Relaxed structures from a DFT study of randomly placed Al vacancies in RhAl (Pm-3m); 2.8 per 100 lattice sites, or 6% of the Al sites

They can include metastable forms, forms that only their symmetry keeps from distorting, and reference structures, such as a clean host or a free molecule. Many lattices were held, and may come from another functional. Learned potentials proposed many of the starting structures, and made any amorphous part.

A periodic cell (100 Al and 106 Rh atoms), relaxed in PBEsol with the lattice free:
206
Lattice="0.0032 -11.8515 5.922 2.9553 -5.9195 -11.8298 14.7926 2.9592 2.9616" pbc="T T T"
Al 4.455 -7.406 -10.291
Al 10.338 -4.453 -10.338
Rh 2.972 -8.883 -8.86
Rh 5.941 -8.874 -8.875
Rh 2.96 -5.922 -8.877
Rh 5.922 -5.934 -8.87
Rh 8.886 -5.931 -8.854
Rh 2.979 -11.845 -8.85
Rh 11.821 -5.92 -8.848
Al 4.471 -13.307 -7.358
Al 13.296 -7.381 -7.38
Al 4.452 -4.527 -7.362
Al 7.439 -4.47 -7.374
Al 13.251 -4.438 -7.379
Al 16.291 -4.446 -7.375
Al 4.495 -10.267 -7.339
Al 7.387 -10.341 -7.305
Al 10.311 -10.337 -7.34
Al 7.36 -7.397 -7.318
Al 10.316 -7.368 -7.347
Rh 2.963 -14.822 -5.91
Rh 5.918 -14.845 -5.903
Rh 2.967 -11.851 -5.907
Rh 5.933 -11.874 -5.895
Rh 8.874 -11.861 -5.898
Rh 11.832 -11.84 -5.896
Rh 2.949 -8.881 -5.899
Rh 5.949 -8.873 -5.881
Rh 8.864 -8.881 -5.89
Rh 11.85 -8.884 -5.896
Rh 14.806 -8.876 -5.903
Rh 2.947 -5.924 -5.904
Rh 5.915 -5.928 -5.916
Rh 8.88 -5.915 -5.912
Rh 11.838 -5.918 -5.898
Rh 14.8 -5.909 -5.904
Rh 14.792 -2.964 -5.918
Rh 2.973 -2.948 -5.928
Rh 5.916 -2.949 -5.921
Rh 8.867 -2.946 -5.912
Rh 11.818 -2.948 -5.904
Al 4.489 -7.398 -4.502
Al 4.4 -4.464 -4.458
Al 7.384 -4.516 -4.474
Al 10.327 -4.448 -4.491
Al 4.452 -16.32 -4.409
Al 7.406 -16.324 -4.403
Al 10.333 -13.352 -4.422
Al 13.269 -13.371 -4.423
Al 4.462 -13.332 -4.424
Al 7.429 -13.34 -4.422
Al 10.279 -10.356 -4.431
Al 13.306 -10.369 -4.426
Al 16.282 -10.365 -4.42
Al 4.518 -10.344 -4.448
Al 10.279 -7.392 -4.444
Al 13.293 -7.375 -4.443
Al 16.297 -7.382 -4.42
Al 13.304 -4.42 -4.425
Al 16.334 -4.428 -4.413
Al 10.319 -1.47 -4.436
Al 13.293 -1.497 -4.442
Al 16.291 -1.499 -4.37
Rh 2.964 -14.814 -2.955
Rh 5.925 -11.868 -2.962
Rh 8.875 -11.858 -2.955
Rh 14.793 -11.863 -2.951
Rh 2.959 -11.843 -2.961
Rh 2.944 -8.886 -2.965
Rh 5.929 -8.877 -2.977
Rh 8.86 -8.879 -2.972
Rh 11.846 -8.879 -2.96
Rh 14.798 -8.885 -2.952
Rh 2.957 -5.931 -2.962
Rh 5.92 -5.919 -2.965
Rh 8.868 -5.913 -2.951
Rh 14.779 -5.923 -2.952
Rh 2.972 -2.963 -2.973
Rh 5.931 -2.967 -2.975
Rh 8.858 -2.963 -2.951
Rh 14.77 -2.963 -2.961
Rh 5.911 -14.834 -2.942
Rh 8.874 -14.839 -2.937
Rh 11.822 -14.818 -2.936
Rh 14.803 -14.825 -2.95
Rh 11.831 -11.839 -2.95
Rh 11.824 -5.92 -2.944
Rh 11.801 -2.957 -2.941
Al 7.391 -10.353 -1.554
Al 10.326 -13.365 -1.484
Al 4.453 -13.332 -1.476
Al 7.406 -13.338 -1.486
Al 13.292 -13.349 -1.471
Al 1.494 -10.358 -1.487
Al 13.307 -10.37 -1.474
Al 16.283 -10.374 -1.47
Al 4.481 -10.34 -1.522
Al 10.311 -10.343 -1.511
Al 1.492 -7.387 -1.495
Al 4.46 -7.408 -1.534
Al 7.388 -7.409 -1.547
Al 10.309 -7.425 -1.507
Al 13.303 -7.4 -1.479
Al 16.295 -7.384 -1.493
Al 4.45 -4.463 -1.514
Al 7.385 -4.458 -1.494
Al 10.319 -4.46 -1.493
Al 1.498 -4.445 -1.541
Al 13.306 -4.428 -1.477
Al 16.281 -4.381 -1.49
Al 1.494 -1.502 -1.5
Al 4.442 -1.494 -1.504
Al 10.322 -1.471 -1.478
Al 13.355 -1.485 -1.483
Al 7.385 -1.434 -1.486
Al 16.295 -13.358 -1.449
Rh 14.795 -11.861 -0.002
Rh 2.969 -11.828 -0.006
Rh 5.928 -11.83 -0.006
Rh 8.867 -11.82 -0.005
Rh 11.819 -11.833 0.001
Rh 2.971 -8.876 -0.002
Rh 5.927 -8.881 0.009
Rh 8.857 -8.882 0.015
Rh 11.824 -8.885 0.008
Rh 14.792 -8.89 0.004
Rh 2.97 -5.923 0.01
Rh 5.915 -5.933 0.014
Rh 8.863 -5.934 0.024
Rh 11.817 -5.927 0.012
Rh 14.785 -5.93 0
Rh 2.968 -2.967 -0.011
Rh 5.916 -2.976 -0.01
Rh 8.858 -2.971 0.008
Rh 11.807 -2.954 0.009
Rh 14.783 -2.964 0.005
Rh 0.01 -0.016 -0.018
Rh 2.953 -0.019 -0.019
Rh 5.915 -0.012 -0.01
Rh 8.859 0.002 -0.001
Rh 11.825 -0.002 -0.003
Rh 14.796 -0.006 -0.007
Al 1.497 -13.392 1.469
Al 4.457 -13.326 1.484
Al 7.409 -13.338 1.467
Al 1.494 -10.364 1.475
Al 4.461 -10.364 1.487
Al 7.392 -10.366 1.534
Al 10.331 -10.366 1.495
Al 13.325 -10.391 1.495
Al 16.287 -10.385 1.493
Al 1.499 -7.396 1.49
Al 4.46 -7.415 1.505
Al 7.386 -7.412 1.506
Al 10.324 -7.422 1.507
Al 13.31 -7.406 1.482
Al 1.505 -4.426 1.504
Al 4.432 -4.424 1.506
Al 7.382 -4.441 1.494
Al 10.338 -4.438 1.491
Al 13.322 -4.421 1.467
Al 4.468 -1.454 1.494
Al 7.384 -1.463 1.49
Al 13.322 -1.477 1.472
Al 10.308 -1.444 1.49
Al 10.322 1.473 1.488
Al 13.333 1.455 1.462
Rh 2.955 -11.842 2.948
Rh 5.917 -11.855 2.952
Rh 11.827 -11.85 2.969
Rh 14.791 -11.854 2.953
Rh 8.867 -11.847 2.962
Rh 2.958 -8.891 2.97
Rh 5.916 -8.887 2.975
Rh 8.869 -8.881 2.978
Rh 11.843 -8.892 2.971
Rh 14.803 -8.879 2.96
Rh 2.971 -5.927 2.976
Rh 5.914 -5.913 2.977
Rh 8.863 -5.914 2.988
Rh 11.833 -5.921 2.969
Rh 14.796 -5.915 2.962
Rh 5.924 -2.963 2.96
Rh 8.869 -2.964 2.979
Rh 11.836 -2.951 2.968
Rh 14.805 -2.954 2.975
Rh 11.847 0.002 2.967
Rh 14.814 -0.008 2.959
Al 1.494 -10.378 4.444
Al 4.498 -10.385 4.445
Al 10.291 -10.375 4.446
Al 13.326 -10.389 4.44
Al 13.317 -7.408 4.445
Al 4.457 -7.417 4.47
Al 7.372 -7.445 4.475
Al 10.333 -7.421 4.456
Al 10.349 -4.437 4.454
Al 13.323 -4.432 4.45
Al 13.343 -1.46 4.467
Rh 5.918 -8.923 5.927
Rh 8.866 -8.9 5.923
Rh 11.842 -8.9 5.921
Rh 14.803 -8.887 5.908
Rh 11.837 -5.933 5.928
Rh 14.8 -5.926 5.926
Al 13.318 -7.424 7.404

A periodic cell (100 Al and 106 Rh atoms), relaxed in PBEsol with the lattice free:
206
Lattice="-2.9569 11.8341 5.9255 2.9542 -5.9119 11.8393 14.8052 2.9654 -0.0038" pbc="T T T"
Al 4.448 1.505 1.448
Al 7.37 1.516 1.435
Al 7.388 4.453 1.436
Al 1.489 1.423 1.481
Al 10.346 1.507 1.464
Al 10.352 4.445 1.508
Al 13.343 4.424 1.496
Rh 5.928 -0.009 2.931
Rh 11.828 2.96 2.948
Rh 14.812 2.955 2.947
Rh 2.974 -0.006 2.953
Rh 0.013 2.964 2.967
Rh 2.958 2.961 2.97
Rh 5.914 2.96 2.98
Rh 8.856 2.954 2.969
Rh 0.004 5.928 2.963
Rh 2.965 5.922 2.972
Rh 5.934 5.913 2.985
Rh 8.882 5.913 2.972
Rh 11.861 5.931 2.971
Al 1.43 -1.481 4.378
Al 4.432 -1.478 4.418
Al 1.474 1.449 4.421
Al 4.426 1.457 4.414
Al 7.394 1.476 4.427
Al 10.405 1.48 4.427
Al 10.366 4.434 4.434
Al 13.342 4.355 4.416
Al 1.484 4.494 4.441
Al 4.44 4.456 4.439
Al 7.401 4.487 4.44
Al 4.451 7.393 4.438
Al 10.314 7.402 4.439
Al 13.341 7.414 4.437
Al 7.404 10.31 4.442
Al -1.425 7.414 4.458
Al 10.367 10.37 4.456
Rh 2.965 -0.015 5.925
Rh 5.923 -0.009 5.908
Rh 8.871 -0.005 5.891
Rh 11.831 0.003 5.91
Rh 14.806 0.012 5.926
Rh 0.004 2.947 5.91
Rh 2.958 2.94 5.919
Rh 5.918 2.941 5.926
Rh 8.868 2.942 5.917
Rh 14.805 2.947 5.927
Rh 11.833 2.956 5.921
Rh -0.003 5.918 5.927
Rh 2.956 5.921 5.922
Rh 5.934 5.92 5.924
Rh 8.893 5.914 5.922
Rh 11.863 5.926 5.907
Rh -0.001 8.872 5.922
Rh 2.962 8.859 5.912
Rh 5.942 8.87 5.913
Rh 8.893 8.89 5.922
Rh 11.851 8.884 5.916
Rh 0.017 11.841 5.918
Rh 2.967 11.821 5.907
Rh 5.916 11.843 5.907
Rh 11.83 11.846 5.906
Rh 8.87 11.862 5.907
Al 1.466 7.413 7.341
Al 7.413 7.406 7.341
Al 1.463 -1.483 7.395
Al 4.45 -1.479 7.413
Al 10.365 -1.453 7.445
Al 7.421 1.449 7.426
Al 1.461 1.456 7.379
Al 4.453 1.462 7.407
Al 10.348 1.453 7.414
Al 13.299 1.467 7.364
Al 7.404 4.447 7.384
Al 10.363 4.436 7.363
Al 13.319 4.424 7.376
Al 1.481 4.451 7.379
Al 4.442 4.469 7.363
Al 4.447 7.401 7.371
Al 10.361 7.405 7.378
Al 13.341 7.425 7.374
Al -1.489 7.482 7.403
Al 1.431 10.343 7.377
Al 4.442 10.324 7.351
Al 7.416 10.371 7.392
Al 10.36 10.376 7.389
Al 10.416 13.322 7.446
Al 7.411 -1.472 7.464
Rh 2.951 -2.951 8.893
Rh 5.911 -2.946 8.89
Rh 8.879 -2.928 8.896
Rh 2.942 0 8.883
Rh 5.906 0.005 8.879
Rh 8.883 -0.003 8.885
Rh 11.853 0.012 8.887
Rh 14.809 0.009 8.901
Rh 2.959 2.962 8.869
Rh 5.923 2.973 8.876
Rh 8.88 2.982 8.882
Rh 11.832 2.968 8.886
Rh 14.788 2.959 8.894
Rh -0.001 5.919 8.886
Rh 2.96 5.926 8.886
Rh 5.927 5.929 8.888
Rh 8.883 5.93 8.887
Rh 11.844 5.923 8.872
Rh 14.802 5.921 8.873
Rh 0.012 8.878 8.891
Rh 2.973 8.873 8.875
Rh 5.933 8.877 8.874
Rh 8.89 8.878 8.884
Rh 11.846 8.872 8.874
Rh 5.906 11.84 8.857
Rh 8.87 11.848 8.857
Rh 11.844 11.847 8.873
Al 1.47 7.422 10.346
Al 4.444 10.358 10.346
Al 7.417 10.381 10.348
Al 10.376 10.449 10.335
Al 13.312 10.393 10.345
Al 4.454 -4.43 10.384
Al 4.487 -1.473 10.372
Al 13.276 -1.464 10.372
Al 16.302 -1.481 10.384
Al 7.411 1.416 10.36
Al 10.348 1.414 10.365
Al 1.473 1.481 10.36
Al 4.452 1.474 10.361
Al 13.304 1.473 10.369
Al 16.281 1.486 10.374
Al 1.481 4.447 10.361
Al 4.445 4.447 10.359
Al 7.401 4.443 10.368
Al 10.356 4.445 10.361
Al 13.312 4.442 10.363
Al 4.448 7.407 10.364
Al 7.404 7.41 10.364
Al 10.36 7.414 10.361
Al 13.323 7.412 10.355
Rh 8.863 -2.924 11.834
Rh 11.84 -2.933 11.841
Rh 14.803 -2.94 11.835
Rh 2.947 0.014 11.834
Rh 5.906 0.014 11.836
Rh 8.878 -0.002 11.827
Rh 11.846 0.009 11.842
Rh 2.964 2.963 11.828
Rh 5.925 2.967 11.831
Rh 8.88 2.978 11.828
Rh 11.825 2.97 11.835
Rh 0.005 5.927 11.845
Rh 2.967 5.93 11.85
Rh 11.835 5.931 11.846
Rh 14.799 5.927 11.84
Rh 2.973 8.883 11.84
Rh 5.927 8.895 11.828
Rh 8.883 8.89 11.834
Rh 11.839 8.885 11.835
Rh 2.955 -2.94 11.855
Rh 5.903 -2.934 11.857
Rh 14.813 0.01 11.856
Rh 14.792 2.97 11.852
Rh 5.925 5.929 11.86
Rh 8.873 5.933 11.859
Rh 0.01 8.884 11.855
Al 4.453 -1.461 13.332
Al 7.403 -1.438 13.3
Al 1.486 1.483 13.339
Al 7.423 1.451 13.314
Al 10.338 1.451 13.345
Al 13.291 1.468 13.327
Al 16.298 1.506 13.345
Al 1.502 4.432 13.347
Al 4.45 4.43 13.343
Al 10.348 4.432 13.341
Al 13.296 4.429 13.346
Al 1.504 7.422 13.348
Al 10.339 7.432 13.345
Al 13.321 7.415 13.325
Al 10.354 10.384 13.32
Al 13.314 10.386 13.312
Al 4.459 1.468 13.36
Al 7.399 4.406 13.365
Al 4.468 7.438 13.369
Al 7.379 7.443 13.366
Rh 5.915 2.944 14.801
Rh 8.891 2.95 14.801
Rh 2.958 2.961 14.79
Rh 11.835 2.965 14.799
Rh 14.796 2.974 14.809
Rh 0.012 5.924 14.794
Rh 2.972 5.924 14.808
Rh 5.918 5.914 14.822
Rh 8.871 5.931 14.811
Rh 11.83 5.944 14.802
Rh 14.794 5.931 14.791
Rh 8.891 8.902 14.805
Rh 11.857 8.9 14.803
Al 1.496 4.433 16.343
Al 4.428 4.38 16.293
Al 7.399 4.416 16.28
Al 10.344 7.427 16.286
Al 13.334 7.416 16.295
Al 4.435 7.458 16.308
Al 7.383 7.481 16.292
Rh 0.005 5.92 17.758

A periodic cell (100 Al and 106 Rh atoms), relaxed in PBEsol with the lattice free:
206
Lattice="-0.0059 -5.9181 11.843 -8.875 8.8838 5.9292 -11.827 -8.8822 -2.9573" pbc="T T T"
Al -13.302 -7.4 -1.488
Al -10.322 -7.376 -1.503
Rh -11.826 -8.881 -0.017
Rh -14.785 -5.929 0.003
Rh -11.829 -5.916 -0.008
Rh -8.877 -5.923 0.006
Rh -8.871 -2.958 0.003
Rh -5.925 -2.956 0.007
Al -7.403 -4.442 1.439
Al -13.29 -7.411 1.496
Al -10.347 -7.395 1.487
Al -16.249 -4.449 1.493
Al -13.293 -4.441 1.489
Al -10.337 -4.443 1.472
Al -4.465 -4.438 1.47
Al -13.31 -1.471 1.483
Al -10.335 -1.501 1.464
Al -7.401 -1.497 1.47
Al -4.464 -1.5 1.461
Al -1.484 -1.478 1.469
Al -4.438 1.474 1.47
Rh -2.957 -0.009 2.946
Rh -11.818 -11.834 2.972
Rh -11.818 -8.872 2.961
Rh -8.866 -8.875 2.964
Rh -14.768 -5.921 2.968
Rh -11.826 -5.914 2.969
Rh -8.873 -5.916 2.981
Rh -5.926 -5.909 2.979
Rh -17.732 -2.979 2.966
Rh -14.783 -2.974 2.972
Rh -11.82 -2.957 2.968
Rh -8.878 -2.965 2.981
Rh -5.925 -2.963 2.988
Rh -2.964 -2.953 2.955
Rh -17.739 -0.007 2.967
Rh -14.786 -0.012 2.978
Rh -11.817 0 2.958
Rh -8.875 -0.007 2.962
Rh -5.916 -0.006 2.97
Rh -5.909 2.948 2.967
Rh -8.864 2.953 2.973
Al -19.201 -1.455 4.429
Al -16.263 -1.464 4.44
Al -13.313 -1.462 4.447
Al -16.269 1.537 4.396
Al -13.327 1.483 4.447
Al -13.424 4.437 4.405
Al -10.363 4.44 4.443
Al -7.386 4.434 4.449
Al -10.379 -10.338 4.504
Al -13.291 -7.455 4.509
Al -10.354 -7.416 4.485
Al -7.397 -7.395 4.51
Al -16.24 -4.458 4.472
Al -10.354 -4.467 4.508
Al -13.279 -4.436 4.485
Al -7.419 -4.435 4.495
Al -4.446 -4.437 4.487
Al -10.36 -1.483 4.508
Al -7.412 -1.485 4.47
Al -4.427 -1.481 4.466
Al -1.473 -1.475 4.5
Al -10.362 1.469 4.459
Al -7.407 1.457 4.468
Al -4.413 1.457 4.466
Rh -11.831 -11.849 5.937
Rh -14.774 -8.878 5.93
Rh -11.833 -8.883 5.937
Rh -8.845 -8.878 5.929
Rh -14.781 -5.91 5.922
Rh -11.839 -5.932 5.942
Rh -5.909 -5.911 5.935
Rh -17.751 -2.959 5.925
Rh -2.959 -2.959 5.927
Rh -14.794 -2.942 5.932
Rh -11.838 -2.943 5.939
Rh -8.883 -2.948 5.945
Rh -17.747 0.001 5.929
Rh -14.807 0.004 5.934
Rh -11.847 0.018 5.926
Rh -8.882 0.011 5.932
Rh -5.913 0 5.941
Rh -2.945 0.008 5.917
Rh -14.797 2.96 5.936
Rh -11.834 2.982 5.925
Rh -8.878 2.973 5.934
Rh -5.911 2.951 5.932
Rh -11.837 5.918 5.914
Rh -8.867 5.926 5.921
Rh -8.874 -5.933 5.95
Rh -5.918 -2.933 5.951
Al -13.302 -10.309 7.354
Al -10.334 -10.349 7.403
Al -16.189 -7.414 7.391
Al -10.354 -7.439 7.409
Al -4.519 -7.42 7.419
Al -13.299 -4.478 7.413
Al -7.413 -4.476 7.41
Al -16.255 -4.447 7.413
Al -10.364 -4.417 7.414
Al -4.441 -4.436 7.411
Al -1.476 -4.382 7.408
Al -19.229 -1.466 7.432
Al -16.27 -1.47 7.415
Al -13.268 -1.469 7.414
Al -7.455 -1.474 7.414
Al -4.358 -1.457 7.428
Al -10.376 1.436 7.412
Al -16.277 1.501 7.408
Al -13.33 1.497 7.4
Al -7.412 1.472 7.414
Al -4.406 1.469 7.425
Al -10.365 4.448 7.408
Al -7.392 4.444 7.413
Rh -11.849 -11.845 8.885
Rh -8.861 -11.848 8.868
Rh -14.792 -8.885 8.897
Rh -11.85 -8.889 8.892
Rh -8.853 -8.869 8.86
Rh -5.938 -8.874 8.871
Rh -17.753 -5.921 8.872
Rh -14.796 -5.914 8.878
Rh -11.842 -5.938 8.875
Rh -8.874 -5.925 8.875
Rh -5.923 -5.902 8.888
Rh -2.956 -5.939 8.874
Rh -17.74 -2.953 8.885
Rh -2.958 -2.969 8.89
Rh -14.797 -2.946 8.872
Rh -11.847 -2.947 8.889
Rh -8.888 -2.945 8.883
Rh -5.922 -2.929 8.876
Rh -14.804 0.013 8.883
Rh -11.853 0.015 8.898
Rh -8.891 0.015 8.892
Rh -5.928 0.008 8.885
Rh -11.841 2.982 8.894
Rh -8.89 2.981 8.888
Rh -5.931 2.96 8.89
Rh -8.878 5.938 8.877
Al -13.301 -10.348 10.347
Al -10.269 -10.34 10.299
Al -13.32 -7.384 10.326
Al -10.345 -7.418 10.329
Al -7.407 -7.448 10.3
Al -4.479 -7.416 10.338
Al -10.364 -4.468 10.312
Al -13.305 -4.434 10.349
Al -7.424 -4.433 10.322
Al -4.448 -4.437 10.322
Al -1.478 -4.424 10.345
Al -10.373 -1.481 10.314
Al -4.416 -1.463 10.348
Al -16.25 -7.384 10.363
Al -16.249 -4.45 10.401
Al -19.215 -4.415 10.39
Al -16.272 -1.474 10.397
Al -13.341 -1.48 10.393
Al -7.416 -1.476 10.35
Al -13.321 1.47 10.379
Al -10.368 1.474 10.365
Al -7.415 1.472 10.355
Al -10.36 4.462 10.393
Al -7.415 4.465 10.391
Rh -11.838 -8.882 11.846
Rh -17.742 -5.92 11.845
Rh -14.778 -5.924 11.85
Rh -8.872 -5.914 11.841
Rh -5.931 -5.909 11.84
Rh -2.975 -5.925 11.829
Rh -17.727 -2.959 11.841
Rh -14.793 -2.967 11.839
Rh -5.921 -2.955 11.837
Rh -2.967 -2.968 11.841
Rh -14.792 0.004 11.85
Rh -5.927 0.009 11.84
Rh -14.791 -8.888 11.863
Rh -11.826 -5.92 11.851
Rh -11.826 -2.965 11.858
Rh -8.882 -2.957 11.851
Rh -11.829 -0.004 11.867
Rh -8.879 -0.001 11.861
Rh -11.826 2.95 11.864
Rh -8.879 2.957 11.855
Al -16.259 -7.342 13.328
Al -19.162 -4.396 13.328
Al -13.386 -4.425 13.34
Al -10.363 -4.446 13.318
Al -7.403 -4.444 13.319
Al -13.356 -1.486 13.338
Al -10.362 -1.485 13.326
Al -7.391 -1.48 13.321
Al -4.422 -1.463 13.304
Al -10.36 1.481 13.336
Al -7.376 1.503 13.342
Al -16.27 -1.483 13.375
Rh -14.808 -2.976 14.799
Rh -11.825 -2.962 14.814
Rh -11.827 -0.009 14.813
Rh -8.864 -0.003 14.814
Rh -5.909 -0.011 14.81
Rh -8.878 2.957 14.81
Al -10.361 1.484 16.284
Al -7.377 1.504 16.286
Rh -8.884 2.969 17.757
